Relaxed structures from a DFT study of interstitial O at the coincidence interface of Al-terminated θ-CuAl2(001) with Ti(0001)

They can include metastable forms and reference structures, such as a clean host or a free molecule. Learned potentials proposed many of the starting structures, and made any amorphous part.

A periodic cell (Al60Cu30OTi60), relaxed in r2SCAN with the first 33 atoms held:
151
Lattice="6.0007 6.0007 0 -12.0015 6.0007 0 -1.7239 -0.3663 21.6312" pbc="T T T"
Cu -4.832 5.656 0.276
Al -7.832 8.625 0.277
Al -4.163 10.399 0.41
Al -1.536 2.36 0.466
Ti 0.922 6.165 18.392
Ti -7.492 8.605 18.368
Ti -3.84 4.972 18.502
Ti -0.301 1.353 18.566
Ti -6.139 2.636 18.611
Ti 3.599 5.186 18.623
Ti -8.747 3.722 18.656
Ti -0.957 4.064 18.813
Ti -9.323 6.45 18.86
Ti -4.796 7.582 18.874
Ti 1.766 3.114 19.14
Ti -6.548 5.341 19.232
Ti -2.065 6.854 19.246
Ti -3.009 1.9 19.301
Ti -5.499 10.45 19.293
Cu -2.578 4.207 20.701
Cu 0.561 7.338 20.675
Cu -8.02 9.751 20.707
Al -4.906 3.702 20.839
Cu -11.01 6.674 20.825
Al 1.985 5.353 20.946
Al -6.831 7.6 20.859
Al -1.377 0.163 21.082
Al -0.518 2.738 21.098
Al -9.131 5.097 21.092
Al -7.426 2.849 21.201
Al -4.099 6.186 21.247
Cu -3.94 8.69 21.194
Al -0.828 5.589 21.53
Cu -3.812 7.804 1.307
Cu -6.852 10.849 1.3
Cu -0.967 4.817 1.386
Cu -9.999 7.777 1.39
Cu 2.065 7.752 1.377
Cu -6.71 4.52 1.486
Al -7.867 6.676 2.376
Al -5.958 8.68 2.449
Al 0.067 2.762 2.63
Al -2.969 3.805 2.576
Al 3.058 3.828 2.57
Al 1.114 5.734 2.636
Al -1.928 6.795 2.574
Al 4.142 6.757 2.618
Al -2.806 9.737 2.597
Al -10.795 5.695 2.66
Al -4.869 5.781 2.724
Al 0.06 8.605 2.712
Cu -6.852 10.724 3.716
Cu -3.866 1.762 3.77
Cu -6.897 4.778 3.848
Cu -0.921 4.782 3.764
Cu -9.871 7.746 3.764
Cu -3.93 7.83 3.767
Al -1.821 2.726 4.94
Al 1.151 3.83 4.942
Al 3.074 5.676 4.917
Al -2.987 5.758 4.928
Al -7.845 8.719 4.92
Al 0.07 0.791 4.95
Al -4.833 3.82 4.984
Al -8.914 5.733 5.001
Al -5.961 6.845 5.016
Al 0.053 6.852 4.958
Al -1.864 8.74 5.017
Al -4.838 9.833 4.975
Cu -3.861 1.757 6.143
Cu -0.924 4.816 6.136
Cu -6.861 10.746 6.149
Cu -6.875 4.76 6.249
Cu -9.915 7.762 6.16
Cu -3.916 7.823 6.19
Al -1.767 0.801 7.168
Al 1.212 5.653 7.226
Al -1.861 6.905 7.207
Al 0.035 2.809 7.285
Al 3.15 3.71 7.279
Al -2.994 3.883 7.272
Al -5.826 2.714 7.369
Al -10.864 5.747 7.414
Al -4.895 5.813 7.366
Al -7.845 6.822 7.371
Al -5.932 8.739 7.41
Al -2.875 9.812 7.479
Cu -3.65 1.697 8.532
Cu -0.99 5.011 8.533
Cu -9.985 7.811 8.603
Cu -6.789 4.672 8.726
Cu -3.857 7.816 8.668
Cu -6.869 10.779 8.663
Al 2.93 5.315 9.387
Al -0.414 1.178 9.513
Al -1.43 8.184 9.565
Al -3.398 5.649 9.677
Al -8.89 5.735 9.659
Al -4.778 9.908 9.698
Al -2.144 3.273 9.799
Al 0.681 3.686 9.815
Al 0.649 6.463 9.794
Al -5.911 6.795 9.829
Al -7.907 8.699 9.789
Al -4.935 3.277 9.976
Ti -10.275 7.629 11.331
Ti -3.124 1.264 11.388
Ti -1.345 5.53 11.375
Ti -7.049 4.25 11.5
Ti -3.218 8.073 11.509
Ti -6.603 11.486 11.551
O 3.433 5.359 11.921
Ti -7.82 6.843 11.852
Ti -5.908 8.773 11.899
Ti 1.406 4.99 11.996
Ti -0.764 2.59 12.065
Ti -3.419 3.938 12.119
Ti -9.796 4.797 12.14
Ti 0.063 7.662 12.126
Ti -4.832 6.072 12.355
Ti -8.445 9.389 12.457
Ti 3.702 5.704 13.914
Ti -2.072 6.994 13.905
Ti -1.014 4.518 14.014
Ti -9.476 6.865 14.012
Ti -3.168 2.256 14.111
Ti 1.398 3.332 14.144
Ti -5.621 3.453 14.055
Ti -6.873 5.774 14.147
Ti -5.77 10.535 14.084
Ti -8.342 3.625 14.202
Ti -4.489 8.098 14.163
Ti -0.13 1.166 14.446
Ti 1.093 6.114 14.458
Ti -7.175 8.319 14.582
Ti -3.601 4.925 14.716
Ti -0.317 7.579 16.051
Ti -8.687 9.926 16.113
Ti -9.866 5.046 16.203
Ti -1.467 2.748 16.36
Ti -5.131 6.353 16.378
Ti -3.037 0.601 16.502
Ti -6.69 4.171 16.575
Ti 0.722 4.224 16.638
Ti -1.745 5.429 16.641
Ti -7.755 6.586 16.646
Ti -10.249 7.711 16.608
Ti -4.163 3.01 16.7
Ti -12.526 5.415 16.662
Ti -2.928 7.892 16.69
Ti -5.411 9.003 16.661

A periodic cell (Al60Cu30OTi60), relaxed in r2SCAN with the first 33 atoms held:
151
Lattice="6.0007 6.0007 0 -12.0015 6.0007 0 -1.7239 -0.3663 21.6312" pbc="T T T"
Cu -4.832 5.656 0.276
Al -7.832 8.625 0.277
Al -4.163 10.399 0.41
Al -1.536 2.36 0.466
Ti 0.922 6.165 18.392
Ti -7.492 8.605 18.368
Ti -3.84 4.972 18.502
Ti -0.301 1.353 18.566
Ti -6.139 2.636 18.611
Ti 3.599 5.186 18.623
Ti -8.747 3.722 18.656
Ti -0.957 4.064 18.813
Ti -9.323 6.45 18.86
Ti -4.796 7.582 18.874
Ti 1.766 3.114 19.14
Ti -6.548 5.341 19.232
Ti -2.065 6.854 19.246
Ti -3.009 1.9 19.301
Ti -5.499 10.45 19.293
Cu -2.578 4.207 20.701
Cu 0.561 7.338 20.675
Cu -8.02 9.751 20.707
Al -4.906 3.702 20.839
Cu -11.01 6.674 20.825
Al 1.985 5.353 20.946
Al -6.831 7.6 20.859
Al -1.377 0.163 21.082
Al -0.518 2.738 21.098
Al -9.131 5.097 21.092
Al -7.426 2.849 21.201
Al -4.099 6.186 21.247
Cu -3.94 8.69 21.194
Al -0.828 5.589 21.53
Cu -3.796 7.813 1.302
Cu -6.832 10.854 1.3
Cu -0.93 4.825 1.384
Cu -9.978 7.793 1.392
Cu 2.084 7.763 1.376
Cu -6.694 4.525 1.484
Al -7.842 6.689 2.368
Al -5.934 8.689 2.448
Al 0.094 2.772 2.625
Al -2.934 3.818 2.571
Al 3.09 3.839 2.573
Al 1.154 5.749 2.636
Al -1.894 6.814 2.562
Al 4.167 6.763 2.613
Al -2.786 9.755 2.594
Al -10.766 5.715 2.657
Al -4.831 5.792 2.718
Al 0.092 8.619 2.716
Cu -6.817 10.742 3.715
Cu -3.825 1.779 3.772
Cu -6.862 4.799 3.838
Cu -0.88 4.803 3.754
Cu -9.831 7.764 3.766
Cu -3.892 7.846 3.764
Al 0.119 0.814 4.948
Al -1.766 2.743 4.925
Al 1.202 3.852 4.933
Al 3.119 5.699 4.925
Al -2.941 5.784 4.922
Al -7.811 8.75 4.94
Al -4.788 3.84 4.968
Al -8.874 5.757 4.999
Al -5.925 6.877 4.992
Al 0.11 6.876 4.965
Al -1.821 8.763 5.009
Al -4.795 9.852 4.961
Cu -0.858 4.843 6.112
Cu -6.807 10.766 6.135
Cu -3.794 1.786 6.152
Cu -6.831 4.779 6.232
Cu -9.855 7.8 6.165
Cu -3.863 7.854 6.195
Al -1.704 0.812 7.16
Al -2.922 3.913 7.228
Al 1.31 5.692 7.245
Al -1.785 6.945 7.195
Al 0.106 2.841 7.278
Al 3.202 3.766 7.346
Al -4.863 5.844 7.302
Al -5.744 2.746 7.369
Al -10.783 5.764 7.392
Al -7.789 6.841 7.362
Al -5.872 8.762 7.411
Al -2.802 9.829 7.495
Cu -3.526 1.758 8.548
Cu -0.872 5.045 8.493
Cu -9.919 7.819 8.606
Cu -6.789 10.802 8.617
Cu -6.699 4.702 8.711
Cu -3.798 7.844 8.688
Al -3.287 5.614 9.409
Al -0.398 1.204 9.491
Al -1.315 8.271 9.561
Al 3.139 5.322 9.689
Al -8.772 5.754 9.678
Al -4.729 9.992 9.689
Al -2.068 3.336 9.815
Al 0.79 3.732 9.789
Al 0.792 6.548 9.751
Al -7.814 8.696 9.752
Al -5.814 6.781 9.889
Al -4.823 3.364 10.029
Ti -1.202 5.597 11.201
Ti -10.242 7.614 11.29
Ti -3.056 1.359 11.429
Ti -3.189 8.145 11.424
Ti -6.966 4.336 11.512
Ti -6.619 11.588 11.588
O -3.026 6.17 11.855
Ti -7.786 6.935 11.899
Ti -5.885 8.863 11.904
Ti -0.653 2.625 12.02
Ti 1.446 5.087 11.981
Ti -9.784 4.857 12.137
Ti 0.144 7.726 12.116
Ti -3.299 4.13 12.209
Ti -8.451 9.546 12.336
Ti -4.914 6.176 12.551
Ti -2.175 6.778 13.685
Ti -5.602 3.468 14.029
Ti -1.014 4.438 14.019
Ti 3.747 5.664 13.975
Ti -9.512 6.88 14.013
Ti -3.145 2.229 14.123
Ti 1.433 3.344 14.107
Ti -8.312 3.517 14.081
Ti -5.758 10.574 14.095
Ti -6.964 5.745 14.212
Ti -4.505 8.148 14.235
Ti 1.096 6.104 14.423
Ti -0.151 1.213 14.452
Ti -7.203 8.34 14.52
Ti -3.628 4.87 14.863
Ti -0.373 7.575 15.973
Ti -8.685 9.913 16.128
Ti -9.815 5.001 16.154
Ti -1.493 2.738 16.408
Ti -5.171 6.356 16.385
Ti 2.958 6.576 16.484
Ti -6.714 4.162 16.579
Ti 0.718 4.223 16.621
Ti -10.262 7.697 16.605
Ti -4.195 2.962 16.731
Ti -12.507 5.416 16.672
Ti -1.729 5.432 16.668
Ti -7.766 6.605 16.659
Ti -2.95 7.875 16.702
Ti -5.423 9.001 16.666

A periodic cell (Al60Cu30OTi60), relaxed in r2SCAN with the first 33 atoms held:
151
Lattice="6.0007 6.0007 0 -12.0015 6.0007 0 -1.7239 -0.3663 21.6312" pbc="T T T"
Cu -4.832 5.656 0.276
Al -7.832 8.625 0.277
Al -4.163 10.399 0.41
Al -1.536 2.36 0.466
Ti 0.922 6.165 18.392
Ti -7.492 8.605 18.368
Ti -3.84 4.972 18.502
Ti -0.301 1.353 18.566
Ti -6.139 2.636 18.611
Ti 3.599 5.186 18.623
Ti -8.747 3.722 18.656
Ti -0.957 4.064 18.813
Ti -9.323 6.45 18.86
Ti -4.796 7.582 18.874
Ti 1.766 3.114 19.14
Ti -6.548 5.341 19.232
Ti -2.065 6.854 19.246
Ti -3.009 1.9 19.301
Ti -5.499 10.45 19.293
Cu -2.578 4.207 20.701
Cu 0.561 7.338 20.675
Cu -8.02 9.751 20.707
Al -4.906 3.702 20.839
Cu -11.01 6.674 20.825
Al 1.985 5.353 20.946
Al -6.831 7.6 20.859
Al -1.377 0.163 21.082
Al -0.518 2.738 21.098
Al -9.131 5.097 21.092
Al -7.426 2.849 21.201
Al -4.099 6.186 21.247
Cu -3.94 8.69 21.194
Al -0.828 5.589 21.53
Cu -3.806 7.803 1.308
Cu -6.842 10.844 1.302
Cu -0.952 4.811 1.387
Cu 2.071 7.748 1.379
Cu -9.988 7.782 1.395
Cu -6.705 4.517 1.488
Al -7.857 6.673 2.38
Al -5.951 8.674 2.455
Al 0.076 2.754 2.634
Al -2.955 3.798 2.579
Al 3.073 3.826 2.578
Al 1.127 5.731 2.637
Al 4.151 6.749 2.613
Al -1.913 6.791 2.571
Al -2.797 9.739 2.597
Al -10.781 5.7 2.663
Al -4.858 5.771 2.725
Al 0.069 8.603 2.72
Cu -6.834 10.723 3.718
Cu -3.85 1.755 3.772
Cu -0.904 4.777 3.766
Cu -9.853 7.747 3.773
Cu -3.913 7.824 3.764
Cu -6.885 4.777 3.857
Al -1.803 2.72 4.941
Al 1.167 3.833 4.948
Al -2.974 5.746 4.917
Al 3.097 5.669 4.922
Al -7.827 8.723 4.936
Al 0.09 0.795 4.955
Al -4.819 3.813 4.988
Al -8.896 5.737 5.017
Al -5.949 6.842 5.016
Al 0.074 6.844 4.965
Al -1.843 8.744 5.015
Al -4.815 9.833 4.964
Cu -3.836 1.745 6.143
Cu -0.903 4.812 6.14
Cu -6.828 10.741 6.143
Cu -9.888 7.784 6.169
Cu -3.899 7.822 6.18
Cu -6.854 4.758 6.27
Al -1.741 0.767 7.177
Al -1.847 6.9 7.167
Al 0.045 2.801 7.278
Al 3.185 3.737 7.328
Al -2.975 3.877 7.263
Al 1.254 5.652 7.258
Al -5.817 2.695 7.358
Al -10.814 5.74 7.402
Al -4.878 5.808 7.368
Al -7.825 6.819 7.383
Al -5.903 8.732 7.4
Al -2.828 9.803 7.51
Cu -3.597 1.665 8.519
Cu -0.975 5.04 8.537
Cu -9.969 7.824 8.607
Cu -3.834 7.803 8.64
Cu -6.806 10.763 8.64
Cu -6.75 4.664 8.774
Al -0.374 1.158 9.498
Al 3.052 5.218 9.64
Al -1.436 8.052 9.577
Al -3.361 5.639 9.657
Al -8.908 5.786 9.671
Al -4.729 9.871 9.717
Al -2.122 3.251 9.778
Al 0.678 3.692 9.796
Al 0.726 6.474 9.791
Al -7.859 8.664 9.776
Al -4.911 3.266 9.926
Al -5.861 6.819 9.864
Ti -1.278 5.5 11.335
Ti -10.255 7.692 11.341
Ti -3.058 1.225 11.381
Ti -7.271 4.188 11.451
Ti -3.294 7.941 11.492
Ti -6.658 11.509 11.543
O -5.381 3.887 11.912
Ti -7.804 6.861 11.905
Ti -5.951 8.827 11.926
Ti -0.735 2.536 12.042
Ti 1.4 5.021 11.971
Ti -3.347 3.89 12.124
Ti 0.084 7.68 12.109
Ti -9.88 4.842 12.158
Ti -5.031 5.951 12.428
Ti -8.459 9.541 12.365
Ti -2.077 6.976 13.873
Ti -5.621 3.537 13.963
Ti -1.008 4.5 14.006
Ti 3.758 5.662 13.983
Ti -9.519 6.879 14.032
Ti -3.156 2.208 14.097
Ti 1.414 3.33 14.105
Ti -5.778 10.537 14.117
Ti -8.397 3.588 14.163
Ti -4.538 8.072 14.151
Ti -6.996 5.781 14.25
Ti 1.126 6.095 14.402
Ti -0.133 1.173 14.471
Ti -7.233 8.342 14.547
Ti -3.573 4.906 14.731
Ti -0.302 7.59 15.998
Ti -8.702 9.927 16.128
Ti -9.853 5.044 16.2
Ti -1.481 2.755 16.368
Ti -5.134 6.341 16.367
Ti -3.04 0.596 16.488
Ti -6.707 4.169 16.586
Ti 0.711 4.233 16.619
Ti -1.73 5.441 16.649
Ti -10.261 7.718 16.617
Ti -5.416 8.988 16.648
Ti -4.172 3.007 16.694
Ti -12.52 5.402 16.684
Ti -7.751 6.606 16.682
Ti -2.926 7.886 16.672

A periodic cell (Al60Cu30OTi60), relaxed in r2SCAN with the first 33 atoms held:
151
Lattice="6.0007 6.0007 0 -12.0015 6.0007 0 -1.7239 -0.3663 21.6312" pbc="T T T"
Cu -4.832 5.656 0.276
Al -7.832 8.625 0.277
Al -4.163 10.399 0.41
Al -1.536 2.36 0.466
Ti 0.922 6.165 18.392
Ti -7.492 8.605 18.368
Ti -3.84 4.972 18.502
Ti -0.301 1.353 18.566
Ti -6.139 2.636 18.611
Ti 3.599 5.186 18.623
Ti -8.747 3.722 18.656
Ti -0.957 4.064 18.813
Ti -9.323 6.45 18.86
Ti -4.796 7.582 18.874
Ti 1.766 3.114 19.14
Ti -6.548 5.341 19.232
Ti -2.065 6.854 19.246
Ti -3.009 1.9 19.301
Ti -5.499 10.45 19.293
Cu -2.578 4.207 20.701
Cu 0.561 7.338 20.675
Cu -8.02 9.751 20.707
Al -4.906 3.702 20.839
Cu -11.01 6.674 20.825
Al 1.985 5.353 20.946
Al -6.831 7.6 20.859
Al -1.377 0.163 21.082
Al -0.518 2.738 21.098
Al -9.131 5.097 21.092
Al -7.426 2.849 21.201
Al -4.099 6.186 21.247
Cu -3.94 8.69 21.194
Al -0.828 5.589 21.53
Cu -3.824 7.803 1.303
Cu -6.865 10.849 1.303
Cu -1.003 4.821 1.382
Cu 2.05 7.741 1.373
Cu -10.015 7.778 1.391
Cu -6.725 4.512 1.477
Al -7.891 6.677 2.362
Al -5.978 8.681 2.448
Al 0.049 2.766 2.633
Al -3.002 3.798 2.567
Al 3.033 3.831 2.566
Al 1.082 5.725 2.633
Al -1.951 6.792 2.583
Al 4.12 6.757 2.619
Al -2.827 9.733 2.592
Al -10.811 5.697 2.665
Al -4.893 5.782 2.714
Al 0.034 8.593 2.697
Cu -6.878 10.729 3.721
Cu -3.897 1.749 3.762
Cu -6.933 4.782 3.828
Cu -0.958 4.772 3.762
Cu -9.894 7.754 3.77
Cu -3.958 7.83 3.76
Al -1.86 2.714 4.935
Al 3.048 5.674 4.926
Al -3.029 5.756 4.928
Al -7.884 8.74 4.941
Al 0.04 0.8 4.959
Al -4.873 3.806 4.954
Al 1.117 3.837 4.953
Al -8.949 5.746 5.001
Al 0.016 6.835 4.955
Al -6.01 6.861 4.976
Al -1.897 8.731 5.007
Al -4.87 9.834 4.97
Cu -3.904 1.733 6.131
Cu -0.976 4.811 6.132
Cu -6.918 4.767 6.215
Cu -9.94 7.791 6.173
Cu -3.957 7.825 6.18
Cu -6.887 10.754 6.156
Al -1.825 0.775 7.216
Al -3.073 3.849 7.231
Al -5.886 2.7 7.322
Al -0.024 2.791 7.274
Al 3.132 3.754 7.336
Al 1.164 5.633 7.255
Al -4.948 5.824 7.302
Al -1.924 6.897 7.25
Al -10.877 5.774 7.395
Al -7.875 6.84 7.365
Al -5.956 8.759 7.421
Al -2.925 9.834 7.428
Cu -3.74 1.633 8.515
Cu -1.085 4.968 8.525
Cu -10.011 7.848 8.618
Cu -6.822 4.694 8.674
Cu -3.908 7.826 8.673
Cu -6.865 10.796 8.672
Al -0.365 1.162 9.502
Al -3.446 5.552 9.472
Al -1.507 8.36 9.529
Al 2.958 5.283 9.632
Al -8.84 5.856 9.713
Al -4.697 9.999 9.665
Al -2.218 3.175 9.758
Al 0.594 3.688 9.787
Al 0.538 6.466 9.761
Al -6.012 6.819 9.794
Al -7.948 8.732 9.808
Al -4.985 3.25 9.915
O -3.306 5.993 11.267
Ti -3.279 1.272 11.429
Ti -1.383 5.457 11.376
Ti -10.317 7.767 11.417
Ti -7.003 4.361 11.502
Ti -3.164 8.077 11.575
Ti -6.739 11.56 11.554
Ti -5.89 8.889 11.831
Ti 1.326 4.985 11.95
Ti -7.788 6.974 11.936
Ti -0.903 2.511 12.06
Ti -3.563 3.941 12.064
Ti -9.797 4.904 12.135
Ti -0.05 7.659 12.108
Ti -8.443 9.599 12.403
Ti -4.921 6.138 12.459
Ti -5.614 3.434 14.032
Ti -0.978 4.521 14.016
Ti 3.793 5.724 13.992
Ti -3.16 2.226 14.113
Ti 1.452 3.319 14.106
Ti -9.444 6.873 14.068
Ti -2.056 7.009 14.061
Ti -5.75 10.575 14.075
Ti -8.348 3.618 14.159
Ti -6.915 5.757 14.211
Ti -4.498 8.138 14.159
Ti -0.069 1.187 14.447
Ti 1.16 6.068 14.385
Ti -7.178 8.343 14.533
Ti -3.57 4.874 14.7
Ti -0.244 7.559 16.046
Ti -8.674 9.932 16.104
Ti -9.835 5.041 16.2
Ti -1.447 2.751 16.332
Ti -5.09 6.361 16.337
Ti -3.022 0.596 16.504
Ti -6.672 4.165 16.584
Ti 0.734 4.231 16.625
Ti -1.73 5.436 16.642
Ti -10.229 7.717 16.625
Ti -4.138 3.012 16.705
Ti -12.504 5.418 16.672
Ti -7.724 6.599 16.669
Ti -2.897 7.907 16.7
Ti -5.407 9.005 16.655

A periodic cell (Al60Cu30OTi60), relaxed in r2SCAN with the first 33 atoms held:
151
Lattice="6.0007 6.0007 0 -12.0015 6.0007 0 -1.7239 -0.3663 21.6312" pbc="T T T"
Cu -4.832 5.656 0.276
Al -7.832 8.625 0.277
Al -4.163 10.399 0.41
Al -1.536 2.36 0.466
Ti 0.922 6.165 18.392
Ti -7.492 8.605 18.368
Ti -3.84 4.972 18.502
Ti -0.301 1.353 18.566
Ti -6.139 2.636 18.611
Ti 3.599 5.186 18.623
Ti -8.747 3.722 18.656
Ti -0.957 4.064 18.813
Ti -9.323 6.45 18.86
Ti -4.796 7.582 18.874
Ti 1.766 3.114 19.14
Ti -6.548 5.341 19.232
Ti -2.065 6.854 19.246
Ti -3.009 1.9 19.301
Ti -5.499 10.45 19.293
Cu -2.578 4.207 20.701
Cu 0.561 7.338 20.675
Cu -8.02 9.751 20.707
Al -4.906 3.702 20.839
Cu -11.01 6.674 20.825
Al 1.985 5.353 20.946
Al -6.831 7.6 20.859
Al -1.377 0.163 21.082
Al -0.518 2.738 21.098
Al -9.131 5.097 21.092
Al -7.426 2.849 21.201
Al -4.099 6.186 21.247
Cu -3.94 8.69 21.194
Al -0.828 5.589 21.53
Cu -3.832 7.825 1.311
Cu -6.889 10.864 1.289
Cu -1.038 4.846 1.377
Cu -10.026 7.79 1.381
Cu 2.009 7.794 1.369
Cu -6.735 4.53 1.492
Al -7.906 6.698 2.377
Al -5.99 8.705 2.45
Al 2.994 3.862 2.535
Al 0.026 2.787 2.621
Al -3.04 3.842 2.562
Al -10.838 5.72 2.645
Al 1.047 5.767 2.633
Al -1.973 6.815 2.591
Al 4.086 6.781 2.6
Al -2.843 9.758 2.618
Al -4.92 5.825 2.727
Al 0.004 8.62 2.729
Cu -6.913 10.754 3.692
Cu -3.915 1.789 3.764
Cu -0.987 4.794 3.756
Cu -9.919 7.782 3.751
Cu -3.973 7.862 3.783
Cu -6.949 4.809 3.852
Al 0.009 0.83 4.922
Al -1.886 2.748 4.936
Al 1.083 3.868 4.935
Al 3.006 5.71 4.904
Al -7.908 8.76 4.915
Al -4.889 3.848 4.987
Al -8.977 5.771 4.999
Al -3.047 5.801 4.952
Al -6.018 6.891 5.01
Al -0.009 6.865 4.96
Al -4.903 9.869 4.968
Al -1.916 8.769 5.06
Cu -3.931 1.777 6.138
Cu -1.009 4.843 6.123
Cu -9.978 7.83 6.144
Cu -6.941 10.794 6.107
Cu -6.934 4.804 6.245
Cu -3.974 7.871 6.216
Al -1.859 0.818 7.181
Al 1.122 5.68 7.244
Al -0.051 2.83 7.263
Al 3.083 3.787 7.297
Al -3.09 3.894 7.266
Al -10.929 5.806 7.331
Al -7.905 6.891 7.33
Al -1.942 6.93 7.296
Al -5.918 2.717 7.359
Al -4.96 5.876 7.361
Al -5.994 8.804 7.394
Al -2.932 9.867 7.511
Cu -3.764 1.659 8.528
Cu -1.092 4.983 8.509
Cu -10.058 7.877 8.59
Cu -6.954 10.844 8.602
Cu -6.817 4.737 8.7
Cu -3.943 7.875 8.721
Al -0.451 1.186 9.485
Al 2.896 5.255 9.637
Al -8.89 5.921 9.647
Al -1.585 8.438 9.64
Al -4.872 10.109 9.619
Al -3.559 5.603 9.679
Al -2.247 3.247 9.785
Al 0.546 3.689 9.794
Al 0.481 6.497 9.754
Al -7.93 8.722 9.759
Al -5.968 6.817 9.895
Al -5.01 3.205 9.966
O -2.407 9.479 11.106
Ti -1.489 5.545 11.348
Ti -3.28 1.268 11.406
Ti -10.36 7.707 11.374
Ti -6.833 4.451 11.571
Ti -3.31 7.875 11.575
Ti -6.73 11.587 11.559
Ti -7.83 7.003 11.922
Ti -5.936 8.885 11.852
Ti 1.227 4.999 11.963
Ti -0.904 2.513 12.056
Ti -3.521 3.944 12.083
Ti -9.706 4.743 12.07
Ti 0.033 7.579 12.185
Ti -8.483 9.62 12.345
Ti -4.939 6.113 12.476
Ti -0.957 4.521 13.989
Ti 3.796 5.71 13.979
Ti -9.473 6.802 14.027
Ti -2.091 6.973 13.975
Ti -5.724 10.578 14.049
Ti -3.168 2.22 14.103
Ti 1.463 3.286 14.077
Ti -5.62 3.452 14.053
Ti -6.924 5.758 14.199
Ti -4.532 8.137 14.154
Ti -0.083 1.185 14.448
Ti -8.36 3.586 14.426
Ti 1.183 6.04 14.436
Ti -7.219 8.359 14.514
Ti -3.55 4.872 14.705
Ti -0.285 7.566 16.031
Ti -8.692 9.936 16.112
Ti -1.455 2.753 16.325
Ti -9.875 5.06 16.304
Ti -5.106 6.351 16.343
Ti -3.014 0.599 16.504
Ti -6.655 4.168 16.604
Ti 0.73 4.21 16.623
Ti -1.719 5.418 16.642
Ti -10.234 7.717 16.605
Ti -5.418 8.993 16.64
Ti -4.144 2.994 16.706
Ti -12.524 5.413 16.66
Ti -7.736 6.597 16.659
Ti -2.913 7.854 16.705

A periodic cell (Al60Cu30OTi60), relaxed in r2SCAN with the first 33 atoms held:
151
Lattice="6.0007 6.0007 0 -12.0015 6.0007 0 -1.7239 -0.3663 21.6312" pbc="T T T"
Cu -4.832 5.656 0.276
Al -7.832 8.625 0.277
Al -4.163 10.399 0.41
Al -1.536 2.36 0.466
Ti 0.922 6.165 18.392
Ti -7.492 8.605 18.368
Ti -3.84 4.972 18.502
Ti -0.301 1.353 18.566
Ti -6.139 2.636 18.611
Ti 3.599 5.186 18.623
Ti -8.747 3.722 18.656
Ti -0.957 4.064 18.813
Ti -9.323 6.45 18.86
Ti -4.796 7.582 18.874
Ti 1.766 3.114 19.14
Ti -6.548 5.341 19.232
Ti -2.065 6.854 19.246
Ti -3.009 1.9 19.301
Ti -5.499 10.45 19.293
Cu -2.578 4.207 20.701
Cu 0.561 7.338 20.675
Cu -8.02 9.751 20.707
Al -4.906 3.702 20.839
Cu -11.01 6.674 20.825
Al 1.985 5.353 20.946
Al -6.831 7.6 20.859
Al -1.377 0.163 21.082
Al -0.518 2.738 21.098
Al -9.131 5.097 21.092
Al -7.426 2.849 21.201
Al -4.099 6.186 21.247
Cu -3.94 8.69 21.194
Al -0.828 5.589 21.53
Cu -3.804 7.763 1.325
Cu -6.862 10.799 1.315
Cu -0.97 4.774 1.4
Cu -10.011 7.739 1.381
Cu 2.102 7.653 1.385
Cu -6.727 4.484 1.483
Al -7.87 6.631 2.364
Al -5.953 8.616 2.463
Al 0.068 2.707 2.641
Al -2.966 3.729 2.595
Al 3.056 3.759 2.593
Al -1.917 6.743 2.617
Al 4.153 6.705 2.634
Al -2.822 9.683 2.619
Al -10.816 5.646 2.665
Al -4.849 5.704 2.73
Al 1.103 5.66 2.65
Al 0.07 8.554 2.682
Cu -6.856 10.651 3.738
Cu -6.894 4.702 3.846
Cu -0.936 4.706 3.796
Cu -9.864 7.668 3.751
Cu -3.921 7.75 3.797
Cu 2.117 7.68 3.772
Al -1.837 2.628 4.939
Al 3.073 5.593 4.938
Al -7.84 8.629 4.926
Al 0.055 0.704 4.955
Al -4.838 3.731 4.984
Al 1.148 3.749 4.957
Al -8.916 5.636 4.976
Al -2.977 5.694 4.995
Al 0.024 6.745 4.977
Al -5.946 6.772 5.011
Al -4.855 9.717 5.01
Al -1.875 8.641 5.054
Cu -3.885 1.64 6.125
Cu -9.893 7.665 6.125
Cu -6.882 4.658 6.24
Cu -0.952 4.696 6.191
Cu -6.884 10.648 6.169
Cu -3.888 7.721 6.274
Al -0.002 2.611 7.212
Al -1.837 0.653 7.296
Al -5.91 2.549 7.341
Al 3.134 3.65 7.34
Al -3.047 3.721 7.268
Al 1.157 5.499 7.271
Al -10.777 5.561 7.293
Al -4.913 5.748 7.313
Al -7.797 6.73 7.344
Al -1.916 6.697 7.456
Al -5.883 8.644 7.481
Al -2.834 9.644 7.522
Cu -3.859 1.472 8.475
Cu -9.871 7.611 8.516
Cu -1.043 4.682 8.647
Cu -6.714 4.583 8.703
Cu -6.84 10.676 8.666
Cu -3.835 7.67 8.966
Al -0.064 0.951 9.422
Al 0.978 3.503 9.535
Al -3.633 5.234 9.538
Al -2.167 2.718 9.628
Al 3 5.34 9.637
Al -1.476 8.374 9.637
Al -8.724 5.755 9.744
Al 0.427 6.387 9.743
Al -4.683 10.018 9.661
Al -6.047 6.758 9.797
Al -7.992 8.682 9.782
Al -4.951 3.04 10.05
Ti -1.798 5.962 11.263
Ti -10.315 7.694 11.446
Ti -6.927 4.417 11.533
Ti -6.791 11.491 11.482
Ti -3.386 1.115 11.583
Ti -3.209 8.45 11.678
Ti 0.758 4.756 11.831
Ti -5.963 8.887 11.789
Ti -0.896 2.23 11.987
O -1.229 4.214 12.036
Ti -7.768 7.033 11.954
Ti -3.311 3.866 12.074
Ti -0.065 7.641 12.137
Ti -9.761 4.982 12.158
Ti -4.623 6.204 12.2
Ti -8.611 9.728 12.265
Ti -5.608 3.459 13.996
Ti -1.077 4.533 14
Ti 3.802 5.753 13.951
Ti -2.131 7.084 13.952
Ti -5.725 10.625 14.042
Ti 1.454 3.331 14.099
Ti -6.74 5.872 14.124
Ti -9.382 6.882 14.125
Ti -4.544 8.184 14.136
Ti -3.2 2.248 14.176
Ti -8.332 3.745 14.23
Ti 1.162 6.032 14.292
Ti -0.05 1.23 14.476
Ti -7.228 8.463 14.476
Ti -3.617 4.93 14.694
Ti -0.278 7.578 15.996
Ti -8.721 9.957 16.112
Ti -9.874 5.069 16.263
Ti -1.478 2.757 16.37
Ti -5.084 6.378 16.392
Ti -3.063 0.609 16.496
Ti -6.669 4.191 16.549
Ti 0.694 4.248 16.596
Ti -12.541 5.437 16.637
Ti -1.75 5.456 16.648
Ti -7.728 6.631 16.622
Ti -10.238 7.736 16.637
Ti -5.433 9.018 16.638
Ti -4.165 3.023 16.71
Ti -2.907 7.924 16.682
